Relaxed structures from a DFT study of CH2C adsorbed on Ni/Si-terminated NiSi(111)

They can include metastable forms and reference structures, such as a clean host or a free molecule. Learned potentials proposed many of the starting structures, and made any amorphous part.

A slab (C2H2Ni42Si48), relaxed in rev-vdW-DF2 with the first 51 atoms held:
94
Lattice="12.2077 0 0 -3.6401 9.4845 0 0 0 22.5" pbc="T T F"
Si 10.925 0.632 6
Si 5.643 3.794 6
Si 0.36 6.955 6
Ni 10.224 2.833 6.214
Ni 4.942 5.995 6.214
Ni -0.341 9.156 6.214
Si 5.426 0.475 6.349
Si 0.144 3.637 6.349
Si 7.069 6.798 6.349
Si 1.746 1.488 6.425
Si 8.671 4.65 6.425
Si 3.389 7.811 6.425
Ni 3.874 2.291 6.56
Ni -1.409 5.453 6.56
Ni 5.516 8.614 6.56
Si 8.455 1.331 6.774
Si 3.172 4.492 6.774
Si -2.11 7.654 6.774
Ni 6.365 2.25 7.511
Ni 1.083 5.412 7.511
Ni 8.008 8.573 7.511
Ni -0.119 1.743 7.78
Ni 6.806 4.905 7.78
Ni 1.523 8.066 7.78
Si 9.998 2.662 8.517
Si 4.716 5.824 8.517
Si -0.567 8.985 8.517
Ni 2.372 1.702 8.731
Ni 9.297 4.863 8.731
Ni 4.015 8.025 8.731
Si 6.102 0.357 8.942
Si 4.499 2.505 8.866
Si 0.82 3.518 8.942
Si -0.783 5.667 8.866
Si 7.745 6.68 8.942
Si 6.142 8.828 8.866
Ni 8.229 1.16 9.077
Ni 2.947 4.321 9.077
Ni -2.336 7.483 9.077
Si 0.603 0.2 9.291
Si 7.528 3.361 9.291
Si 2.246 6.522 9.291
Ni 10.721 1.119 10.028
Ni 5.438 4.28 10.028
Ni 0.156 7.441 10.028
Ni 4.236 0.612 10.297
Ni -1.046 3.773 10.297
Ni 5.879 6.934 10.297
Si 2.147 1.531 11.033
Si 9.072 4.692 11.033
Si 3.789 7.854 11.033
Ni 6.719 0.548 11.233
Ni 1.45 3.724 11.217
Ni 8.363 6.898 11.243
Si 8.856 1.333 11.413
Si 3.577 4.527 11.43
Si -1.702 7.676 11.412
Si 5.169 2.363 11.474
Si -0.109 5.525 11.476
Si 6.819 8.709 11.463
Ni 0.384 0.011 11.583
Ni 7.323 3.164 11.582
Ni 2.027 6.335 11.592
Si 6.626 5.386 11.727
Si -0.289 2.237 11.794
Si 1.298 8.558 11.792
Ni 9.805 3.119 12.508
Ni 4.49 6.306 12.611
Ni -0.818 9.477 12.56
Ni -1.996 5.768 12.839
Ni 4.934 8.922 12.831
Ni 3.302 2.657 12.892
Si 6.527 0.197 13.63
Si 1.275 3.473 13.643
Ni 5.787 2.467 13.706
Ni 0.39 5.699 13.718
Si 8.232 6.662 13.661
Ni 7.369 8.847 13.71
Ni 6.692 4.908 13.857
Si 0.926 0.066 13.96
Si 9.547 1.189 14.012
Ni -0.485 1.862 13.982
Si 7.943 3.008 13.965
Si 4.447 4.314 13.975
Si 2.412 6.585 13.954
Si -1.155 7.566 14.043
Ni 1 8.275 13.995
Si -1.087 4.051 14.242
Si 5.863 7.23 14.234
Si 4.173 0.973 14.261
C 3.89 5.897 14.765
C 4.785 6.68 15.71
H 4.273 7.523 16.198
H 5.299 6.062 16.458

A slab (C2H2Ni42Si48), relaxed in rev-vdW-DF2 with the first 51 atoms held:
94
Lattice="12.2077 0 0 -3.6401 9.4845 0 0 0 22.5" pbc="T T F"
Si 10.925 0.632 6
Si 5.643 3.794 6
Si 0.36 6.955 6
Ni 10.224 2.833 6.214
Ni 4.942 5.995 6.214
Ni -0.341 9.156 6.214
Si 5.426 0.475 6.349
Si 0.144 3.637 6.349
Si 7.069 6.798 6.349
Si 1.746 1.488 6.425
Si 8.671 4.65 6.425
Si 3.389 7.811 6.425
Ni 3.874 2.291 6.56
Ni -1.409 5.453 6.56
Ni 5.516 8.614 6.56
Si 8.455 1.331 6.774
Si 3.172 4.492 6.774
Si -2.11 7.654 6.774
Ni 6.365 2.25 7.511
Ni 1.083 5.412 7.511
Ni 8.008 8.573 7.511
Ni -0.119 1.743 7.78
Ni 6.806 4.905 7.78
Ni 1.523 8.066 7.78
Si 9.998 2.662 8.517
Si 4.716 5.824 8.517
Si -0.567 8.985 8.517
Ni 2.372 1.702 8.731
Ni 9.297 4.863 8.731
Ni 4.015 8.025 8.731
Si 6.102 0.357 8.942
Si 4.499 2.505 8.866
Si 0.82 3.518 8.942
Si -0.783 5.667 8.866
Si 7.745 6.68 8.942
Si 6.142 8.828 8.866
Ni 8.229 1.16 9.077
Ni 2.947 4.321 9.077
Ni -2.336 7.483 9.077
Si 0.603 0.2 9.291
Si 7.528 3.361 9.291
Si 2.246 6.522 9.291
Ni 10.721 1.119 10.028
Ni 5.438 4.28 10.028
Ni 0.156 7.441 10.028
Ni 4.236 0.612 10.297
Ni -1.046 3.773 10.297
Ni 5.879 6.934 10.297
Si 2.147 1.531 11.033
Si 9.072 4.692 11.033
Si 3.789 7.854 11.033
Ni 8.371 6.881 11.215
Ni 6.697 0.566 11.298
Ni 1.414 3.737 11.316
Si 8.862 1.327 11.423
Si 5.197 2.396 11.381
Si 3.577 4.521 11.411
Si -1.698 7.69 11.424
Si -0.128 5.55 11.475
Ni 2.028 6.315 11.543
Si 6.811 8.685 11.509
Ni 0.378 0.003 11.569
Ni 7.341 3.174 11.565
Si -0.315 2.209 11.799
Si 6.612 5.393 11.794
Si 1.298 8.525 11.814
Ni 9.798 3.139 12.533
Ni -0.82 9.481 12.605
Ni 3.336 2.578 12.684
Ni 4.419 6.264 12.694
Ni -2.01 5.783 12.852
Ni 4.909 8.917 12.87
Ni 5.824 2.458 13.551
Si 8.182 6.634 13.613
Si 6.499 0.23 13.68
Ni 0.457 5.731 13.685
Ni 7.348 8.875 13.739
Si 1.25 3.473 13.78
Si 0.903 0.133 13.932
Si 7.899 3.222 13.926
Si 2.512 6.699 13.851
Si 9.488 1.247 14.027
Ni -0.524 1.914 14.002
Si 4.329 4.244 14.003
Ni 6.445 5.022 13.99
Si -1.144 7.581 14.027
Ni 1 8.319 14.033
Si 4.101 1.089 14.316
Si -1.114 4.122 14.251
Si 5.856 7.243 14.293
C 2.874 3.262 14.659
C 3.189 2.155 15.651
H 2.286 1.661 16.043
H 3.833 2.463 16.487
